Relaxed point defects in Zn5I2O12 (R-3)

Each is one defect in a periodic cell, named by the atoms that it adds and removes. Nearby atoms may have rearranged, and its site needn't be the most stable one. Unless it was free, the lattice is the bulk crystal's, which may come from another functional.

One O vacancy (I8O47Zn20, charge +2), loosely relaxed in r2SCAN:
75
Lattice="-10.3403 0 0 -5.1701 -8.955 0 -5.1701 -2.985 9.069" pbc="T T T"
Zn -7.753 -4.468 0.095
O -6.163 -7.524 1.094
O -13.596 -6.105 1.135
O -3.521 -3.002 1.15
O -8.568 -8.855 1.183
O -11.281 -7.451 1.194
O -8.5 -6.089 1.159
O -5.95 -4.365 1.159
O -11.089 -4.315 1.169
O -8.678 -2.938 1.172
O -11.103 -1.561 1.161
O -5.937 -1.631 1.212
Zn -5.148 -6.006 2.049
I -7.725 -7.491 2.106
I -5.096 -3.026 2.116
I -10.285 -2.929 2.103
Zn -10.201 -5.878 2.203
Zn -2.552 -1.494 2.215
I -12.746 -7.27 2.283
Zn -7.639 -1.606 2.389
O -14.418 -7.513 3.053
O -12.211 -8.818 3.209
O -9.452 -1.632 3.249
O -7.043 -8.804 3.321
O -9.214 -7.384 3.333
O -6.875 -6.241 3.278
O -4.405 -4.393 3.258
O -9.595 -4.254 3.32
O -4.306 -1.773 3.341
O -11.994 -6.078 3.416
O -6.563 -2.976 3.387
O -11.742 -2.853 3.36
Zn -10.288 -8.979 3.922
Zn -7.706 -4.544 3.884
Zn -15.495 -8.947 3.975
Zn -12.915 -4.356 4.012
Zn -7.776 -7.49 5.139
Zn -10.385 -3.007 5.158
Zn -5.224 -2.98 5.162
O -11.178 -10.192 5.7
O -8.86 -9.065 5.736
O -14.07 -9.05 5.689
O -16.214 -7.656 5.708
O -11.013 -7.626 5.705
O -8.613 -5.756 5.684
O -6.313 -4.567 5.701
O -8.486 -3.161 5.676
O -16.369 -10.238 5.754
O -13.8 -5.71 5.763
O -11.505 -4.524 5.783
O -13.658 -3.136 5.76
Zn -12.948 -7.461 6.015
Zn -12.976 -10.467 6.78
Zn -15.58 -5.972 6.833
Zn -18.125 -10.45 6.898
I -15.55 -8.983 6.945
I -10.352 -8.961 6.933
Zn -10.375 -5.983 6.859
I -7.826 -4.495 6.881
I -12.998 -4.457 6.992
O -12.013 -8.868 7.786
O -14.65 -7.591 7.806
O -12.22 -5.928 7.842
O -9.409 -4.482 7.841
O -7.068 -3.094 7.822
O -14.758 -10.361 7.885
O -9.63 -10.373 7.904
O -17.123 -8.919 7.906
O -9.539 -7.608 7.892
O -7.01 -5.846 7.854
O -14.598 -4.442 7.927
O -12.22 -3.118 8.017
Zn -5.431 -3.031 8.903
Zn -7.72 -7.414 9.039
Zn -10.302 -3.033 9.064

One O vacancy (I8O47Zn20, charge +1, atomic moments summing to 0.8 μB), loosely relaxed in r2SCAN:
75
Lattice="-10.3403 0 0 -5.1701 -8.955 0 -5.1701 -2.985 9.069" pbc="T T T"
Zn -7.736 -4.464 0
Zn -5.13 -0.03 0.002
O -8.534 -8.842 1.192
O -11.187 -7.454 1.182
O -6.104 -7.539 1.174
O -8.471 -6.075 1.164
O -13.635 -5.984 1.18
O -5.943 -4.353 1.186
O -11.099 -4.307 1.163
O -3.53 -2.975 1.166
O -8.665 -2.926 1.204
O -5.953 -1.605 1.239
O -11.084 -1.546 1.187
I -7.711 -7.471 2.122
I -12.816 -7.404 2.11
I -5.105 -3.001 2.13
I -10.284 -2.944 2.108
Zn -5.123 -5.979 2.172
Zn -10.251 -5.916 2.171
Zn -2.549 -1.486 2.246
Zn -7.646 -1.593 2.474
O -12.194 -8.839 3.314
O -14.387 -7.401 3.302
O -9.198 -7.358 3.34
O -12.048 -6.223 3.338
O -6.871 -6.221 3.301
O -9.612 -4.291 3.306
O -4.406 -4.334 3.316
O -9.482 -1.662 3.306
O -4.317 -1.74 3.347
O -7.061 -8.792 3.36
O -6.568 -2.982 3.411
O -11.757 -2.88 3.354
Zn -15.509 -8.92 3.948
Zn -10.284 -8.94 3.91
Zn -12.863 -4.464 3.923
Zn -7.73 -4.54 3.901
Zn -12.968 -7.451 5.188
Zn -7.785 -7.515 5.167
Zn -10.395 -2.975 5.171
Zn -5.184 -3.007 5.154
O -8.891 -9.077 5.731
O -14.068 -9.03 5.698
O -11.054 -7.663 5.696
O -16.223 -7.626 5.738
O -8.61 -5.766 5.692
O -13.784 -5.719 5.742
O -6.308 -4.572 5.73
O -11.495 -4.543 5.735
O -8.489 -3.174 5.678
O -16.369 -10.21 5.755
O -11.188 -10.248 5.753
O -13.635 -3.133 5.767
Zn -12.981 -10.446 6.79
Zn -10.402 -6.001 6.812
Zn -18.123 -10.448 6.903
I -10.38 -8.981 6.944
Zn -15.555 -5.977 6.859
I -7.828 -4.501 6.896
I -15.541 -8.954 6.954
I -12.981 -4.471 6.969
O -9.423 -4.48 7.836
O -7.079 -3.1 7.843
O -14.745 -10.352 7.866
O -9.604 -10.371 7.925
O -17.13 -8.927 7.905
O -11.974 -8.94 7.876
O -14.708 -7.586 7.877
O -9.561 -7.595 7.854
O -12.182 -5.873 7.877
O -7.024 -5.852 7.877
O -14.584 -4.449 7.912
O -12.193 -3.119 7.978
Zn -5.422 -3.018 8.897
Zn -7.76 -7.42 9.042

One interstitial O atom (I8O49Zn20, charge -2), loosely relaxed in r2SCAN:
77
Lattice="-10.3403 0 0 -5.1701 -8.955 0 -5.1701 -2.985 9.069" pbc="T T T"
Zn -12.776 -4.518 0.183
O -6.185 -7.486 1.039
O -13.768 -6.229 0.966
O -5.829 -4.259 0.975
O -13.731 -8.908 1.083
O -8.562 -8.824 1.14
O -11.324 -7.484 1.07
O -8.742 -3.052 1.119
O -11.101 -1.652 1.119
O -5.837 -1.626 1.109
O -8.575 -6.086 1.172
O -11.084 -4.389 1.157
O -3.518 -2.955 1.228
I -12.919 -7.52 2.009
Zn -5.153 -5.98 2.001
I -7.727 -7.464 2.104
I -10.305 -3 2.112
Zn -7.702 -1.53 2.055
I -5.128 -2.991 2.182
Zn -2.568 -1.466 2.174
Zn -10.319 -6.031 2.284
O -12.192 -6.118 3.056
O -12.212 -8.838 3.159
O -7.006 -8.842 3.192
O -6.821 -6.18 3.157
O -4.478 -4.419 3.213
O -6.716 -2.959 3.187
O -9.484 -1.723 3.243
O -14.39 -7.426 3.253
O -9.185 -7.402 3.293
O -9.627 -4.308 3.322
O -11.798 -2.916 3.296
O -4.365 -1.753 3.387
Zn -15.529 -8.981 3.847
Zn -7.67 -4.565 3.888
Zn -12.944 -4.477 3.913
Zn -10.262 -8.956 4.08
O -11.211 -7.413 4.992
Zn -13.099 -7.517 5.072
Zn -10.375 -3.072 5.191
O -14.202 -9.027 5.577
O -8.445 -5.535 5.568
O -11.461 -4.638 5.627
O -13.549 -3.256 5.591
O -16.391 -10.258 5.663
O -16.38 -7.626 5.718
O -13.765 -5.793 5.672
O -6.224 -4.347 5.665
O -8.48 -3.004 5.713
O -11.241 -9.989 5.776
O -8.886 -9.124 5.813
Zn -5.108 -2.764 5.756
Zn -8.03 -7.383 6.049
O -10.536 -7.242 6.253
Zn -15.546 -5.938 6.702
Zn -18.122 -10.541 6.802
Zn -12.992 -10.333 6.809
I -15.625 -8.962 6.861
I -12.873 -4.561 6.859
I -7.761 -4.354 6.857
I -10.341 -9.016 7.263
O -9.631 -10.913 7.593
O -12.273 -8.756 7.737
O -14.785 -10.309 7.806
O -14.837 -7.576 7.788
O -6.914 -5.702 7.778
O -14.476 -4.554 7.788
O -12.056 -3.18 7.791
O -6.984 -3.006 7.839
O -17.159 -9.021 7.854
O -8.92 -7.347 7.892
O -12.209 -5.889 7.943
O -9.34 -4.337 7.854
Zn -10.282 -6.029 8.168
Zn -13.132 -7.532 9.007
Zn -15.513 -3.109 9.047
Zn -15.458 -11.847 9.058

One interstitial O atom (I8O49Zn20, charge -1, atomic moments summing to 0.9 μB), loosely relaxed in r2SCAN:
77
Lattice="-10.3403 0 0 -5.1701 -8.955 0 -5.1701 -2.985 9.069" pbc="T T T"
Zn -10.366 -0.08 0.006
Zn -12.779 -4.535 0.167
O -11.333 -7.471 1.041
O -13.781 -6.212 0.974
O -5.855 -4.275 0.996
O -13.743 -8.898 1.057
O -8.57 -8.826 1.145
O -6.176 -7.512 1.089
O -8.748 -3.045 1.121
O -11.116 -1.659 1.102
O -5.844 -1.656 1.096
O -8.561 -6.086 1.182
O -11.085 -4.39 1.151
O -3.547 -2.983 1.199
I -12.923 -7.519 1.985
Zn -5.157 -5.994 2.038
Zn -7.718 -1.534 2.041
I -7.734 -7.473 2.123
I -10.316 -2.996 2.108
Zn -2.578 -1.478 2.144
I -5.138 -3.005 2.197
Zn -10.327 -6.021 2.267
O -12.2 -6.13 3.05
O -12.207 -8.859 3.106
O -7.045 -8.856 3.221
O -6.832 -6.194 3.189
O -4.475 -4.415 3.237
O -6.714 -2.959 3.215
O -9.498 -1.717 3.241
O -14.391 -7.448 3.254
O -9.208 -7.393 3.294
O -9.64 -4.301 3.327
O -11.815 -2.909 3.285
O -4.364 -1.753 3.373
Zn -15.557 -8.991 3.854
Zn -7.696 -4.576 3.884
Zn -12.93 -4.468 3.912
Zn -10.315 -8.956 3.956
O -11.271 -7.456 4.952
Zn -13.173 -7.437 5.006
Zn -10.359 -3.072 5.16
O -14.107 -9.024 5.634
O -8.477 -5.561 5.577
O -11.499 -4.608 5.599
O -13.573 -3.183 5.637
O -16.332 -10.237 5.66
O -11.215 -10.019 5.748
O -16.295 -7.614 5.706
O -13.8 -5.737 5.685
O -6.233 -4.397 5.69
O -8.473 -3.02 5.738
Zn -5.134 -2.802 5.681
O -8.848 -9.096 5.769
Zn -7.944 -7.384 5.964
O -10.602 -7.241 6.193
Zn -18.066 -10.515 6.78
Zn -12.95 -10.356 6.849
Zn -15.537 -5.923 6.788
I -15.56 -8.949 6.866
I -12.884 -4.528 6.863
I -7.777 -4.385 6.862
I -10.287 -8.982 7.139
O -9.601 -10.727 7.689
O -14.746 -10.295 7.831
O -17.132 -8.971 7.821
O -14.767 -7.569 7.805
O -6.987 -5.8 7.769
O -14.491 -4.47 7.797
O -12.041 -3.163 7.794
O -6.954 -3.055 7.846
O -12.099 -8.858 7.884
O -9.036 -7.456 7.907
O -12.233 -5.891 7.922
O -9.348 -4.365 7.868
Zn -10.315 -6.022 8.283
Zn -13.093 -7.541 9.044
Zn -15.456 -11.844 9.057

One interstitial Zn atom (I8O48Zn21, charge +2), loosely relaxed in r2SCAN:
77
Lattice="-10.3403 0 0 -5.1701 -8.955 0 -5.1701 -2.985 9.069" pbc="T T T"
Zn -10.342 -5.969 0.591
O -5.984 -4.351 1.147
O -3.577 -3.011 1.148
O -5.944 -1.597 1.143
O -13.722 -8.808 1.156
O -8.629 -8.783 1.172
O -11.306 -7.554 1.157
O -6.191 -7.479 1.153
O -13.633 -6.045 1.173
O -8.487 -6.014 1.158
O -11.229 -4.341 1.162
O -8.758 -3.081 1.169
O -11.107 -1.622 1.156
I -12.896 -7.45 2.115
I -7.778 -7.443 2.115
Zn -5.165 -5.987 2.121
I -10.339 -3.015 2.115
I -5.169 -2.984 2.093
Zn -7.77 -1.486 2.117
Zn -2.57 -1.479 2.118
O -12.236 -8.77 3.321
O -7.09 -8.797 3.288
O -14.411 -7.367 3.29
O -6.962 -6.21 3.319
O -4.554 -4.339 3.297
O -11.81 -2.921 3.325
O -6.65 -2.832 3.294
O -4.299 -1.77 3.29
O -9.51 -1.742 3.288
O -9.246 -7.42 3.405
O -12.14 -6.185 3.4
O -9.62 -4.3 3.399
Zn -15.508 -8.954 3.697
Zn -10.336 -9.057 3.794
Zn -13.012 -4.423 3.781
Zn -7.659 -4.42 3.791
Zn -10.337 -5.967 4.256
Zn -12.934 -7.492 5.134
Zn -7.726 -7.459 5.134
Zn -10.364 -2.963 5.135
Zn -5.168 -2.988 5.158
O -11.128 -10.16 5.626
O -6.325 -4.561 5.622
O -13.569 -3.199 5.622
O -16.366 -10.202 5.667
O -14.01 -9.073 5.661
O -8.801 -9.027 5.73
O -16.164 -7.597 5.664
O -10.987 -7.536 5.7
O -13.755 -5.78 5.731
O -8.669 -5.754 5.709
O -11.366 -4.634 5.706
O -8.47 -3.114 5.731
I -15.511 -8.955 6.796
Zn -18.102 -10.463 6.869
Zn -12.912 -10.447 6.861
I -10.318 -8.953 6.874
Zn -15.519 -5.961 6.868
I -12.935 -4.502 6.873
I -7.77 -4.461 6.875
Zn -10.341 -5.971 7.208
O -9.58 -10.362 7.824
O -11.93 -8.911 7.787
O -6.997 -5.877 7.789
O -14.524 -4.431 7.82
O -12.092 -3.126 7.788
O -6.916 -3.116 7.818
O -14.767 -10.294 7.881
O -17.039 -8.929 7.885
O -14.723 -7.644 7.882
O -9.523 -7.625 7.902
O -12.182 -5.854 7.901
O -9.315 -4.436 7.906
Zn -12.842 -7.449 9.017
Zn -7.808 -7.401 9.018
Zn -10.366 -3.062 9.017
Zn -5.171 -2.985 9.042

One interstitial I atom (I9O48Zn20, charge +7), loosely relaxed in r2SCAN:
77
Lattice="-10.3403 0 0 -5.1701 -8.955 0 -5.1701 -2.985 9.069" pbc="T T T"
Zn -10.342 -6.002 0.611
O -6.109 -7.474 1.15
O -8.476 -6.03 1.143
O -11.238 -4.364 1.147
O -5.962 -4.322 1.142
O -3.636 -3.026 1.148
O -13.743 -8.92 1.16
O -11.311 -7.593 1.151
O -5.928 -1.658 1.154
O -11.175 -1.596 1.154
O -8.662 -8.747 1.267
O -13.568 -6.068 1.275
O -8.793 -3.163 1.283
I -12.902 -7.582 2.069
I -7.685 -7.411 2.062
I -10.441 -2.99 2.071
Zn -5.106 -5.979 2.155
I -5.174 -3.003 2.211
Zn -7.79 -1.578 2.182
Zn -2.628 -1.46 2.164
O -12.233 -8.799 3.334
O -7.139 -8.743 3.335
O -14.328 -7.388 3.341
O -6.965 -6.221 3.323
O -11.836 -2.957 3.328
O -9.569 -1.845 3.349
O -4.592 -4.385 3.367
O -6.659 -2.821 3.375
O -4.272 -1.806 3.37
O -9.496 -7.34 3.488
O -11.936 -6.05 3.489
O -9.596 -4.582 3.482
Zn -15.513 -8.976 3.752
Zn -10.377 -9.155 3.898
Zn -13.077 -4.38 3.895
Zn -7.577 -4.439 3.896
I -10.344 -5.99 4.537
Zn -7.624 -7.608 5.139
Zn -13.106 -7.548 5.144
Zn -10.314 -2.821 5.151
Zn -5.176 -3.005 5.303
O -11.094 -7.394 5.601
O -8.754 -5.93 5.591
O -11.19 -4.64 5.598
O -16.42 -10.17 5.68
O -11.126 -10.135 5.702
O -14.036 -9.159 5.674
O -8.854 -9.032 5.726
O -16.107 -7.599 5.675
O -13.723 -5.768 5.726
O -6.37 -4.588 5.699
O -13.549 -3.247 5.698
O -8.467 -3.174 5.736
I -15.518 -8.972 6.84
Zn -18.064 -10.52 6.881
Zn -12.906 -10.408 6.878
Zn -15.582 -5.997 6.874
I -10.251 -8.995 6.982
I -12.996 -4.571 6.977
I -7.792 -4.403 6.982
O -11.896 -8.83 7.779
O -7.111 -5.914 7.772
O -12.03 -3.227 7.773
O -9.517 -10.398 7.888
O -14.766 -10.312 7.907
O -17.053 -8.954 7.909
O -14.727 -7.647 7.897
O -9.446 -7.632 7.913
O -12.211 -5.944 7.912
O -14.575 -4.506 7.888
O -9.372 -4.397 7.92
O -6.941 -3.07 7.89
Zn -10.345 -5.995 8.433
Zn -18.094 -7.479 9.057
Zn -12.936 -7.476 9.055
Zn -15.511 -3.012 9.054
Zn -10.352 -3.011 9.058

One interstitial I atom (I9O48Zn20, charge +6, atomic moments summing to 0.9 μB), loosely relaxed in r2SCAN:
77
Lattice="-10.3403 0 0 -5.1701 -8.955 0 -5.1701 -2.985 9.069" pbc="T T T"
Zn -10.346 -5.997 0.617
O -5.966 -4.323 1.143
O -3.637 -3.031 1.143
O -5.922 -1.66 1.148
O -13.747 -8.887 1.172
O -8.646 -8.775 1.243
O -11.316 -7.582 1.157
O -6.142 -7.49 1.165
O -13.608 -6.072 1.246
O -8.488 -6.034 1.157
O -11.233 -4.361 1.155
O -8.784 -3.128 1.245
O -11.152 -1.604 1.169
I -12.903 -7.546 2.091
I -7.723 -7.427 2.088
Zn -5.135 -5.993 2.15
I -10.411 -3.003 2.089
I -5.174 -3.005 2.21
Zn -7.784 -1.55 2.155
Zn -2.608 -1.475 2.153
O -12.233 -8.796 3.33
O -7.13 -8.759 3.343
O -14.35 -7.389 3.346
O -6.969 -6.221 3.324
O -11.829 -2.953 3.329
O -9.555 -1.822 3.345
O -9.404 -7.395 3.44
O -12.029 -6.098 3.435
O -9.592 -4.477 3.438
O -4.592 -4.388 3.36
O -6.661 -2.817 3.362
O -4.268 -1.809 3.362
Zn -15.515 -8.973 3.73
Zn -10.377 -9.161 3.9
Zn -13.076 -4.375 3.898
Zn -7.576 -4.435 3.898
I -10.346 -5.991 4.527
Zn -13.107 -7.552 5.151
Zn -7.619 -7.607 5.15
Zn -10.312 -2.818 5.15
Zn -5.173 -3.005 5.326
O -11.095 -7.504 5.622
O -8.665 -5.883 5.618
O -11.283 -4.585 5.62
O -16.423 -10.173 5.692
O -11.136 -10.159 5.704
O -14.03 -9.166 5.688
O -8.859 -9.032 5.725
O -16.102 -7.597 5.687
O -13.718 -5.765 5.727
O -6.344 -4.59 5.701
O -13.559 -3.226 5.704
O -8.461 -3.18 5.732
I -15.517 -8.975 6.841
Zn -18.082 -10.506 6.9
Zn -12.906 -10.432 6.899
Zn -15.555 -5.989 6.889
I -10.278 -8.981 6.962
I -12.967 -4.555 6.96
I -7.79 -4.438 6.961
O -11.906 -8.854 7.807
O -7.081 -5.912 7.801
O -12.048 -3.205 7.807
O -9.541 -10.383 7.881
O -14.768 -10.317 7.91
O -17.051 -8.949 7.911
O -14.723 -7.654 7.902
O -9.455 -7.626 7.899
O -12.204 -5.943 7.899
O -14.55 -4.493 7.88
O -9.373 -4.403 7.902
O -6.942 -3.099 7.88
Zn -10.344 -5.991 8.429
Zn -18.098 -7.481 9.06
Zn -12.932 -7.481 9.059
Zn -15.514 -3.008 9.06
Zn -10.348 -3.008 9.06

O in place of one Zn atom (I8O49Zn19, charge +2), loosely relaxed in r2SCAN:
76
Lattice="-10.3403 0 0 -5.1701 -8.955 0 -5.1701 -2.985 9.069" pbc="T T T"
O -11.233 -7.468 1.145
O -8.522 -6.086 1.129
O -5.985 -4.292 1.129
O -8.743 -3.027 1.145
O -8.535 -8.861 1.177
O -13.75 -8.843 1.224
O -6.144 -7.495 1.169
O -13.74 -6.152 1.231
O -11.184 -4.382 1.195
O -3.557 -2.97 1.174
O -11.105 -1.607 1.176
O -5.947 -1.549 1.224
I -12.798 -7.511 2.038
Zn -5.247 -5.899 2.026
I -7.756 -7.454 2.097
I -10.327 -3.001 2.11
I -5.147 -2.963 2.125
Zn -10.285 -5.942 2.198
Zn -7.761 -1.55 2.257
Zn -2.538 -1.482 2.254
O -12.292 -8.786 3.345
O -7.097 -8.762 3.335
O -9.267 -7.38 3.3
O -6.938 -6.194 3.286
O -9.657 -4.379 3.287
O -4.485 -4.362 3.267
O -11.808 -2.908 3.341
O -6.627 -2.909 3.348
O -9.467 -1.844 3.335
O -12.248 -6.282 3.376
O -4.32 -1.748 3.36
O -14.801 -7.47 3.5
O -15.385 -8.473 3.93
Zn -7.754 -4.474 3.914
Zn -12.939 -4.44 3.918
Zn -10.311 -8.977 3.959
Zn -7.724 -7.484 5.14
Zn -10.355 -2.846 5.106
Zn -5.178 -2.974 5.185
Zn -12.859 -7.461 5.322
O -11.147 -10.178 5.718
O -8.83 -9.043 5.733
O -10.964 -7.612 5.718
O -13.749 -5.74 5.724
O -8.548 -5.743 5.717
O -6.252 -4.561 5.713
O -11.43 -4.517 5.707
O -13.606 -3.149 5.725
O -8.436 -3.144 5.693
O -16.382 -10.191 5.842
O -14.006 -9.018 5.763
O -16.211 -7.538 5.86
Zn -10.321 -5.952 6.82
Zn -18.094 -10.449 6.92
Zn -12.918 -10.429 6.864
I -10.309 -8.947 6.95
Zn -15.504 -5.961 6.936
I -12.912 -4.473 6.923
I -7.751 -4.461 6.9
I -15.523 -8.962 6.969
O -12.126 -5.874 7.845
O -6.944 -3.077 7.844
O -9.559 -10.357 7.892
O -14.704 -10.347 7.895
O -11.914 -8.91 7.874
O -14.678 -7.592 7.905
O -9.497 -7.577 7.895
O -6.956 -5.814 7.896
O -14.519 -4.466 7.87
O -9.336 -4.466 7.862
O -12.124 -3.123 7.921
O -17.1 -8.905 7.954
Zn -12.916 -7.44 9.045
Zn -7.741 -7.373 9.021
Zn -10.266 -3.054 9.003
Zn -5.223 -3.009 9.049

O in place of one Zn atom (I8O49Zn19, charge -2), loosely relaxed in r2SCAN:
76
Lattice="-10.3403 0 0 -5.1701 -8.955 0 -5.1701 -2.985 9.069" pbc="T T T"
Zn -10.346 -0.03 0.089
O -8.604 -8.871 1.13
O -11.366 -7.501 1.108
O -8.517 -6.101 1.118
O -13.741 -6.022 1.121
O -11.18 -4.321 1.141
O -13.756 -8.861 1.182
O -6.219 -7.515 1.171
O -5.997 -4.331 1.177
O -8.736 -3.007 1.165
O -3.6 -2.965 1.215
O -11.102 -1.603 1.225
O -5.983 -1.579 1.248
Zn -10.361 -5.955 2.042
I -7.823 -7.502 2.122
I -12.919 -7.434 2.074
Zn -5.239 -5.981 2.103
I -10.315 -3.012 2.145
I -5.191 -2.979 2.162
Zn -2.554 -1.495 2.269
Zn -7.813 -1.46 2.355
O -9.393 -7.319 3.209
O -9.681 -4.446 3.248
O -12.092 -6.156 3.286
O -6.987 -6.23 3.312
O -4.504 -4.337 3.325
O -11.836 -2.935 3.339
O -12.233 -8.776 3.373
O -7.376 -8.799 3.38
O -6.681 -2.947 3.371
O -9.479 -1.934 3.401
O -4.398 -1.753 3.406
O -15.271 -8.379 3.509
O -14.489 -7.241 3.47
Zn -10.314 -8.908 3.905
Zn -12.925 -4.486 3.895
Zn -7.823 -4.521 3.898
Zn -12.962 -7.551 5.115
Zn -7.544 -7.575 5.073
Zn -10.324 -2.794 5.109
Zn -5.16 -2.971 5.19
O -8.844 -9.023 5.726
O -11.027 -7.633 5.714
O -8.476 -5.785 5.698
O -13.67 -5.726 5.709
O -11.375 -4.477 5.719
O -8.411 -3.179 5.714
O -13.583 -3.131 5.741
O -16.381 -10.172 5.825
O -11.158 -10.211 5.776
O -6.204 -4.561 5.772
O -13.929 -9.069 5.881
O -16.139 -7.519 5.902
Zn -10.304 -5.965 6.716
I -15.484 -8.941 6.941
I -10.317 -8.943 6.938
I -12.879 -4.47 6.919
I -7.729 -4.49 6.92
Zn -18.065 -10.423 6.956
Zn -12.913 -10.443 6.991
Zn -15.465 -5.968 6.992
O -9.339 -4.491 7.839
O -14.754 -10.369 7.911
O -9.542 -10.336 7.895
O -17.072 -8.902 7.938
O -11.872 -8.91 7.932
O -9.508 -7.55 7.854
O -12.088 -5.859 7.85
O -6.972 -5.834 7.937
O -14.472 -4.453 7.88
O -12.098 -3.119 7.914
O -6.928 -3.117 7.891
O -14.648 -7.602 7.954
Zn -10.322 -3.037 9.037
Zn -12.914 -7.435 9.066
Zn -7.767 -7.431 9.054

O in place of one Zn atom (I8O49Zn19, charge -4), loosely relaxed in r2SCAN:
76
Lattice="-10.3403 0 0 -5.1701 -8.955 0 -5.1701 -2.985 9.069" pbc="T T T"
Zn -7.634 -4.455 0.044
O -8.548 -8.771 1.248
O -13.65 -8.747 1.193
O -13.886 -6.173 1.156
O -8.453 -5.979 1.162
O -3.52 -2.922 1.186
O -5.896 -1.71 1.173
O -6.164 -7.426 1.254
O -11.379 -5.97 1.34
O -5.836 -4.395 1.253
O -8.351 -3.038 1.305
O -10.946 -1.201 1.331
O -11.123 -8.158 1.464
O -11.952 -4.647 1.465
I -12.724 -7.327 2.096
I -10.143 -3.033 2.055
I -7.796 -7.328 2.154
I -5.07 -2.996 2.173
Zn -7.631 -1.373 2.173
Zn -2.46 -1.416 2.192
Zn -5.116 -5.994 2.375
Zn -15.471 -8.987 2.97
Zn -10.361 -8.817 3.298
O -14.415 -7.426 3.324
O -9.368 -1.749 3.284
O -4.317 -1.649 3.319
O -7.045 -8.669 3.381
O -6.91 -6.098 3.372
O -4.312 -4.27 3.374
O -11.755 -2.734 3.365
O -12.316 -8.796 3.46
O -9.151 -7.313 3.46
Zn -12.655 -4.433 3.486
O -9.658 -4.241 3.482
O -6.507 -2.942 3.453
O -12.235 -6.293 3.635
Zn -7.792 -4.423 3.852
Zn -13.076 -7.499 5.044
Zn -10.369 -2.917 5.022
Zn -7.739 -7.548 5.094
Zn -5.194 -2.958 5.152
O -8.876 -9.069 5.745
O -11.485 -4.533 5.708
O -11.242 -10.259 5.811
O -16.348 -10.223 5.784
O -11.087 -7.628 5.752
O -8.533 -5.76 5.782
O -6.237 -4.547 5.83
O -8.444 -3.15 5.758
O -13.683 -3.132 5.806
O -14.014 -9.011 5.896
O -16.241 -7.559 5.863
O -13.843 -5.778 5.864
Zn -10.376 -5.962 6.718
Zn -18.127 -10.473 6.852
I -10.388 -8.955 6.872
I -12.961 -4.502 6.917
Zn -12.983 -10.426 6.971
I -15.57 -8.948 6.957
Zn -15.536 -5.981 7.022
I -7.763 -4.468 6.956
O -9.577 -7.565 7.831
O -14.799 -10.348 7.934
O -9.597 -10.322 7.877
O -17.203 -8.973 7.854
O -11.922 -8.916 7.929
O -12.117 -5.863 7.863
O -9.387 -4.465 7.87
O -12.128 -3.139 7.874
O -7.006 -3.089 7.937
O -14.823 -7.616 8.043
O -7.012 -5.812 7.998
O -14.495 -4.459 7.987
Zn -7.971 -7.546 8.987
Zn -10.324 -3.03 8.975
Zn -10.283 -11.829 9.053

O in place of one Zn atom (I8O49Zn19, charge -1, atomic moments summing to 0.9 μB), loosely relaxed in r2SCAN:
76
Lattice="-10.3403 0 0 -5.1701 -8.955 0 -5.1701 -2.985 9.069" pbc="T T T"
Zn -10.373 -0.033 0.054
O -8.597 -8.864 1.141
O -11.351 -7.484 1.123
O -8.52 -6.096 1.107
O -6.004 -4.296 1.143
O -13.757 -8.838 1.211
O -6.194 -7.524 1.199
O -13.76 -6.092 1.182
O -11.198 -4.339 1.16
O -8.747 -3.02 1.165
O -3.586 -2.969 1.199
O -11.089 -1.595 1.24
O -5.969 -1.559 1.242
Zn -5.274 -5.928 2.043
I -12.894 -7.463 2.083
I -7.828 -7.481 2.119
Zn -10.348 -5.958 2.065
I -5.175 -2.965 2.147
I -10.322 -3.022 2.152
Zn -7.802 -1.511 2.319
Zn -2.546 -1.48 2.269
O -9.382 -7.329 3.234
O -12.262 -8.773 3.343
O -12.181 -6.221 3.326
O -6.975 -6.203 3.29
O -9.694 -4.454 3.259
O -4.502 -4.358 3.284
O -11.838 -2.931 3.344
O -7.3 -8.762 3.367
O -6.66 -2.94 3.364
O -9.464 -1.945 3.408
O -4.373 -1.755 3.397
O -15.223 -8.463 3.487
O -14.487 -7.352 3.489
Zn -10.315 -8.927 3.919
Zn -12.94 -4.468 3.911
Zn -7.822 -4.501 3.904
Zn -7.586 -7.561 5.093
Zn -10.325 -2.807 5.125
Zn -5.174 -2.965 5.19
Zn -12.917 -7.505 5.256
O -11.158 -10.188 5.749
O -8.843 -9.03 5.727
O -10.998 -7.619 5.724
O -8.486 -5.781 5.709
O -13.69 -5.716 5.715
O -11.389 -4.484 5.72
O -8.408 -3.176 5.706
O -13.594 -3.136 5.734
O -16.386 -10.169 5.815
O -13.95 -9.056 5.838
O -6.207 -4.557 5.762
O -16.152 -7.521 5.881
Zn -10.301 -5.954 6.76
Zn -18.068 -10.423 6.94
I -10.309 -8.95 6.946
I -15.496 -8.937 6.934
I -12.884 -4.461 6.925
I -7.726 -4.485 6.916
Zn -12.924 -10.44 6.956
Zn -15.472 -5.962 6.976
O -9.334 -4.48 7.843
O -14.75 -10.36 7.897
O -9.547 -10.349 7.895
O -17.081 -8.898 7.938
O -11.881 -8.909 7.916
O -14.652 -7.597 7.936
O -9.498 -7.567 7.875
O -12.099 -5.857 7.85
O -6.961 -5.819 7.937
O -14.475 -4.447 7.891
O -12.099 -3.107 7.915
O -6.933 -3.103 7.881
Zn -7.745 -7.415 9.039
Zn -10.298 -3.03 9.017
Zn -12.934 -7.433 9.06
